Relaxed crystal structures

NaBaAg (Cmcm), relaxed in r2SCAN:
{"group": "Cmcm", "cell": {"a": 4.528, "b": 20.733, "c": 4.825}, "sites": [["Na", "4c", 0, 0.2065, 0.25], ["Ba", "4c", 0, 0.4102, 0.25], ["Ag", "4c", 0, 0.0383, 0.25]]}

BaAu2 (P6/mmm), relaxed in r2SCAN:
{"group": "P6/mmm", "cell": {"a": 4.843, "c": 4.192}, "sites": [["Ba", "1a", 0, 0, 0], ["Au", "2d", "1/3", "2/3", 0.5]]}

BaMgAg4 (Cmmm), relaxed in r2SCAN:
{"group": "Cmmm", "cell": {"a": 6.072, "b": 9.96, "c": 4.617}, "sites": [["Ba", "2a", 0, 0, 0], ["Ag", "4i", 0, 0.3395, 0], ["Mg", "2c", 0.5, 0, 0.5], ["Ag", "4f", 0.25, 0.25, 0.5]]}

BaSrAg4 (P6/mmm), relaxed in r2SCAN:
{"group": "P6/mmm", "cell": {"a": 4.814, "c": 8.411}, "sites": [["Ba", "1a", 0, 0, 0], ["Sr", "1b", 0, 0, 0.5], ["Ag", "4h", "1/3", "2/3", 0.2694]]}

BaCuAg (P-6m2), relaxed in r2SCAN:
{"group": "P-6m2", "cell": {"a": 4.603, "c": 4.461}, "sites": [["Ba", "1a", 0, 0, 0], ["Cu", "1d", "1/3", "2/3", 0.5], ["Ag", "1f", "2/3", "1/3", 0.5]]}

BaAg4Zn (P-6m2), relaxed in r2SCAN:
{"group": "P-6m2", "cell": {"a": 5.909, "c": 4.401}, "sites": [["Ba", "1a", 0, 0, 0], ["Zn", "1c", "1/3", "2/3", 0], ["Ag", "1e", "2/3", "1/3", 0], ["Ag", "3k", 0.4966, 0.5034, 0.5]]}

BaAg4Cd (P6/mmm), relaxed in PBEsol:
{"group": "P6/mmm", "cell": {"a": 4.684, "c": 7.452}, "sites": [["Ba", "1a", 0, 0, 0], ["Cd", "1b", 0, 0, 0.5], ["Ag", "4h", "1/3", "2/3", 0.3123]]}

BaAg4Cd (Cmmm), relaxed in PBEsol:
{"group": "Cmmm", "cell": {"a": 5.838, "b": 10.081, "c": 4.573}, "sites": [["Ba", "2a", 0, 0, 0], ["Ag", "4i", 0, 0.3307, 0], ["Cd", "2c", 0.5, 0, 0.5], ["Ag", "4f", 0.25, 0.25, 0.5]]}

BaAg3AuCd (P-6m2), relaxed in r2SCAN:
{"group": "P-6m2", "cell": {"a": 5.921, "c": 4.584}, "sites": [["Ba", "1a", 0, 0, 0], ["Cd", "1c", "1/3", "2/3", 0], ["Au", "1e", "2/3", "1/3", 0], ["Ag", "3k", 0.5011, 0.4989, 0.5]]}
